Relaxed structures from a DFT study of a free-standing (111) film of 5 cation layers cut from polar orthorhombic (Pca21) Hf0.5Zr0.5O2; polar axis c, Hf and Zr in alternate planes, 1×2 cell, with 1 × (F⁻ added on the positive face and O replaced by F on the negative face) per 91 Å² cell

They can include metastable forms, forms that only their symmetry keeps from distorting, and reference structures, such as a clean host or a free molecule. Many lattices were held, and may come from another functional. Learned potentials proposed many of the starting structures, and made any amorphous part.

A film (2 F, 20 Hf, 79 O and 20 Zr atoms), relaxed in r2SCAN+rVV10:
121
Lattice="7.1419 0 0 7.0829 12.7104 0 0 0 28.7" pbc="T T F"
F 6.328 4.615 6.997
O 1.04 0.004 7.723
O 8.76 5.867 7.8
O 4.449 6.567 7.757
O 12.216 12.075 7.849
O 3.593 2.424 7.936
O 7.152 8.961 7.962
O 10.419 9.004 8.414
O 6.903 2.463 8.539
Zr 3.453 5.02 8.552
Zr 7.02 11.274 8.57
Hf 5.161 1.345 8.734
Zr 1.801 1.635 8.669
Hf 7.173 4.629 8.736
Hf 8.73 7.739 8.707
Zr 5.371 8.04 8.683
Hf 10.792 10.977 8.993
O 6.919 6.659 9.339
O 3.369 0.271 9.446
O 9.005 3.751 9.404
O 5.151 4.523 9.564
O 12.562 10.074 9.559
O 8.724 10.841 9.6
O 6.456 0.046 9.921
O 9.973 6.494 9.929
O 4.682 2.053 10.618
O 8.202 8.415 10.614
O 1.574 1.475 10.717
O 5.115 7.794 10.723
O 7.229 4.631 10.996
O 10.783 10.965 11.067
Zr 7.034 6.804 11.496
Zr 3.476 0.501 11.572
Hf 8.802 3.395 11.648
Zr 5.365 3.733 11.57
Zr 8.879 10.063 11.621
O 3.354 4.515 11.705
Hf 12.379 9.702 11.734
Hf 7.168 0.277 11.816
Hf 10.714 6.624 11.83
O 6.901 10.862 11.777
O 6.956 2.317 12.296
O 10.5 8.662 12.328
O 5.435 5.79 12.43
O 8.962 12.148 12.428
O 8.724 6.528 12.542
O 5.192 0.183 12.556
O 2.876 2.087 12.812
O 6.455 8.4 12.814
O 8.214 4.086 13.564
O 11.771 10.431 13.603
O 5.139 3.478 13.669
O 8.688 9.838 13.702
O 7.241 0.285 14.011
O 10.776 6.625 14.008
Zr 7.03 2.498 14.461
Zr 10.571 8.846 14.498
Hf 5.228 5.376 14.639
Zr 8.905 5.724 14.57
Zr 12.462 12.089 14.589
O 3.369 0.169 14.662
Hf 3.586 2.284 14.743
O 6.907 6.519 14.694
Hf 8.767 11.74 14.654
Hf 7.133 8.633 14.755
O 3.361 4.313 15.257
O 6.905 10.674 15.276
O 5.426 1.462 15.38
O 8.967 7.805 15.373
O 1.6 2.176 15.472
O 5.155 8.521 15.47
O 6.457 4.086 15.771
O 10.009 10.455 15.783
O 4.641 6.055 16.541
O 8.189 12.417 16.55
O 8.717 5.494 16.652
O 12.261 11.867 16.669
O 3.637 2.301 16.947
O 7.202 8.668 16.95
Zr 3.443 4.501 17.403
Zr 6.982 10.851 17.433
Zr 1.779 1.37 17.506
Zr 5.343 7.72 17.503
Hf 5.219 1.079 17.645
O 6.924 2.187 17.626
Hf 8.767 7.41 17.641
O 10.465 8.529 17.59
Hf 7.139 4.339 17.705
Hf 10.693 10.654 17.719
O 6.911 6.347 18.212
O 10.458 12.68 18.228
O 8.973 3.473 18.326
O 12.521 9.815 18.331
O 5.161 4.141 18.436
O 8.716 10.511 18.453
O 10.028 6.072 18.736
O 13.587 12.479 18.729
O 4.612 1.749 19.53
O 5.059 7.515 19.526
O 8.217 8.108 19.503
O 1.58 1.193 19.568
O 7.212 4.345 19.901
O 10.752 10.71 19.942
Zr 3.463 0.11 20.441
Hf 8.708 3.028 20.419
Zr 5.332 3.496 20.425
Zr 8.845 9.844 20.447
Hf 12.299 9.281 20.505
O 3.291 4.083 20.641
Zr 6.987 6.6 20.553
O 6.837 10.539 20.562
Hf 10.558 6.348 20.657
Hf 14.105 12.708 20.651
O 6.9 2.145 21.166
O 5.256 5.498 21.207
O 10.433 8.476 21.176
O 8.821 11.891 21.232
O 8.729 6.111 21.395
O 12.25 12.532 21.392
O 6.379 8.151 21.626
F 2.753 1.745 21.703

A film (2 F, 20 Hf, 79 O and 20 Zr atoms), relaxed in r2SCAN+rVV10:
121
Lattice="7.1419 0 0 7.0829 12.7104 0 0 0 28.5" pbc="T T F"
F 8.357 3.397 7.023
O 4.629 6.392 7.445
O 0.929 0.133 7.551
O 8.767 5.874 7.616
O 12.215 12.065 7.606
O 7.126 8.856 7.728
O 3.682 2.582 7.78
O 10.47 8.949 8.139
Zr 3.496 4.936 8.286
Zr 1.763 1.773 8.37
Zr 5.377 7.963 8.441
Zr 6.987 11.323 8.394
Hf 8.743 7.741 8.501
Hf 5.124 1.347 8.558
O 6.783 2.536 8.605
Hf 7.328 4.578 8.647
Hf 10.805 10.958 8.734
O 3.35 0.28 9.16
O 6.958 6.613 9.155
O 5.189 4.547 9.339
O 12.569 10.055 9.31
O 8.744 10.799 9.292
O 9.097 3.801 9.382
O 6.382 0.024 9.741
O 10.083 6.499 9.659
O 4.61 2.062 10.434
O 8.236 8.405 10.397
O 1.558 1.467 10.465
O 5.16 7.797 10.498
O 7.259 4.625 10.785
O 10.786 10.97 10.809
Zr 3.466 0.485 11.311
Zr 5.377 3.728 11.341
Zr 7.049 6.808 11.293
Zr 8.896 10.064 11.39
Hf 8.84 3.365 11.48
Hf 12.393 9.7 11.488
O 6.926 10.855 11.51
Hf 7.174 0.288 11.605
O 3.386 4.516 11.562
Hf 10.741 6.614 11.585
O 6.961 2.317 12.084
O 10.52 8.661 12.082
O 5.462 5.783 12.206
O 8.969 12.14 12.199
O 5.183 0.177 12.33
O 8.755 6.525 12.308
O 2.862 2.045 12.61
O 6.467 8.413 12.59
O 5.15 3.465 13.447
O 8.208 4.09 13.364
O 11.782 10.428 13.361
O 8.704 9.831 13.462
O 7.245 0.276 13.782
O 10.804 6.636 13.781
Zr 7.033 2.495 14.252
Zr 8.932 5.73 14.342
Zr 10.59 8.839 14.257
Hf 5.242 5.369 14.409
Hf 8.778 11.732 14.43
Zr 12.463 12.082 14.359
O 3.376 0.16 14.461
Hf 3.598 2.275 14.526
O 6.923 6.516 14.459
Hf 7.147 8.629 14.531
O 3.373 4.31 15.026
O 6.919 10.668 15.044
O 8.984 7.802 15.143
O 5.436 1.451 15.162
O 5.168 8.525 15.245
O 1.61 2.173 15.254
O 6.452 4.08 15.556
O 10.018 10.443 15.551
O 4.65 6.053 16.312
O 8.197 12.411 16.322
O 8.728 5.489 16.422
O 12.273 11.855 16.443
O 3.65 2.298 16.722
O 7.215 8.662 16.722
Zr 3.455 4.496 17.176
Zr 6.993 10.844 17.205
Zr 1.791 1.364 17.281
Zr 5.354 7.714 17.276
Hf 5.231 1.069 17.42
O 6.934 2.18 17.401
Hf 8.779 7.404 17.414
O 10.477 8.523 17.367
Hf 7.151 4.333 17.482
Hf 10.704 10.646 17.487
O 6.924 6.341 17.984
O 10.469 12.673 17.999
O 8.985 3.466 18.1
O 12.533 9.808 18.104
O 5.171 4.138 18.213
O 8.728 10.505 18.224
O 10.039 6.065 18.508
O 13.599 12.472 18.502
O 1.592 1.186 19.342
O 4.623 1.742 19.303
O 5.071 7.508 19.298
O 8.229 8.102 19.275
O 7.224 4.339 19.675
O 10.764 10.704 19.712
Zr 3.475 0.103 20.214
Hf 8.72 3.021 20.193
Zr 5.342 3.49 20.199
Zr 8.857 9.838 20.217
Zr 6.999 6.594 20.327
Hf 5.169 9.275 20.276
O 6.85 10.533 20.333
O 3.302 4.077 20.415
Hf 10.569 6.342 20.43
Hf 14.117 12.701 20.425
O 6.911 2.138 20.938
O 10.445 8.47 20.946
O 5.268 5.492 20.981
O 8.833 11.884 21.005
O 8.741 6.106 21.169
O 12.262 12.525 21.165
O 6.391 8.145 21.397
F 2.764 1.739 21.477

A film (2 F, 20 Hf, 79 O and 20 Zr atoms), relaxed in r2SCAN+rVV10:
121
Lattice="7.1419 0 0 7.0829 12.7104 0 0 0 28.7" pbc="T T F"
F 10.028 10.961 6.976
O 8.709 5.219 7.679
O 4.624 6.357 7.73
O 12.377 12.183 7.818
O 1.004 0.103 7.859
O 7.096 8.956 7.923
O 3.633 2.515 7.994
O 6.912 2.58 8.462
Zr 3.384 4.989 8.546
O 10.581 8.827 8.493
Zr 5.372 7.956 8.649
Zr 6.994 11.323 8.571
Hf 5.212 1.371 8.742
Zr 1.865 1.671 8.718
Hf 10.796 10.97 8.747
Hf 7.288 4.584 8.972
Hf 8.685 8.208 8.956
O 3.402 0.251 9.378
O 7.093 6.692 9.352
O 12.574 10.101 9.507
O 8.772 10.477 9.451
O 5.191 4.491 9.602
O 9.043 3.675 9.659
O 9.889 6.52 9.855
O 6.455 0.094 9.972
O 4.678 2.038 10.638
O 5.136 7.77 10.699
O 1.596 1.397 10.759
O 8.109 8.483 10.824
O 10.773 11.003 11.033
O 7.247 4.637 11.08
Zr 3.518 0.451 11.527
Zr 5.337 3.733 11.592
Zr 7.01 6.803 11.553
Hf 12.379 9.724 11.672
Zr 8.955 10.145 11.692
O 6.929 10.878 11.744
Hf 8.832 3.331 11.754
O 3.349 4.533 11.765
Hf 10.687 6.621 11.789
Hf 7.171 0.278 11.87
O 6.965 2.317 12.333
O 10.503 8.675 12.284
O 5.411 5.791 12.438
O 8.988 12.153 12.478
O 5.193 0.185 12.595
O 8.726 6.543 12.561
O 2.921 2.054 12.838
O 6.365 8.41 12.857
O 8.22 4.083 13.625
O 11.756 10.444 13.58
O 5.145 3.479 13.702
O 8.691 9.83 13.722
O 7.24 0.274 14.049
O 10.784 6.647 13.996
Zr 7.022 2.501 14.512
Zr 10.591 8.838 14.481
Zr 8.924 5.741 14.589
Zr 12.45 12.073 14.612
O 3.368 0.167 14.731
Hf 5.222 5.381 14.65
O 6.91 6.515 14.692
Hf 8.773 11.738 14.703
Hf 3.594 2.278 14.774
Hf 7.123 8.629 14.764
O 3.364 4.318 15.272
O 6.905 10.667 15.296
O 5.427 1.454 15.411
O 8.975 7.81 15.385
O 1.605 2.17 15.499
O 5.147 8.534 15.499
O 6.439 4.091 15.804
O 10.024 10.44 15.797
O 4.631 6.065 16.55
O 8.19 12.409 16.584
O 8.716 5.495 16.668
O 12.267 11.858 16.696
O 3.642 2.306 16.974
O 7.198 8.66 16.964
Zr 3.444 4.503 17.422
Zr 1.786 1.37 17.531
Zr 5.339 7.718 17.527
Zr 6.98 10.842 17.458
O 6.926 2.184 17.643
O 10.463 8.527 17.629
Hf 5.223 1.073 17.669
Hf 7.139 4.34 17.729
Hf 8.765 7.411 17.658
Hf 10.694 10.647 17.737
O 6.909 6.345 18.23
O 10.46 12.677 18.248
O 8.974 3.472 18.347
O 12.522 9.809 18.356
O 5.16 4.146 18.46
O 8.717 10.505 18.472
O 10.027 6.069 18.755
O 13.588 12.476 18.754
O 8.212 8.106 19.522
O 1.582 1.192 19.59
O 4.614 1.747 19.552
O 5.06 7.511 19.55
O 7.213 4.343 19.922
O 10.754 10.707 19.963
Hf 8.709 3.026 20.441
Zr 5.332 3.495 20.447
Zr 3.465 0.106 20.462
Hf 12.299 9.277 20.528
Zr 8.846 9.84 20.466
Zr 6.987 6.598 20.575
O 6.838 10.536 20.582
O 3.291 4.081 20.664
Hf 10.558 6.344 20.677
Hf 14.106 12.704 20.675
O 6.901 2.143 21.187
O 5.257 5.495 21.229
O 10.431 8.472 21.195
O 8.822 11.888 21.252
O 8.729 6.109 21.415
O 12.251 12.529 21.415
O 6.379 8.148 21.65
F 2.754 1.743 21.724
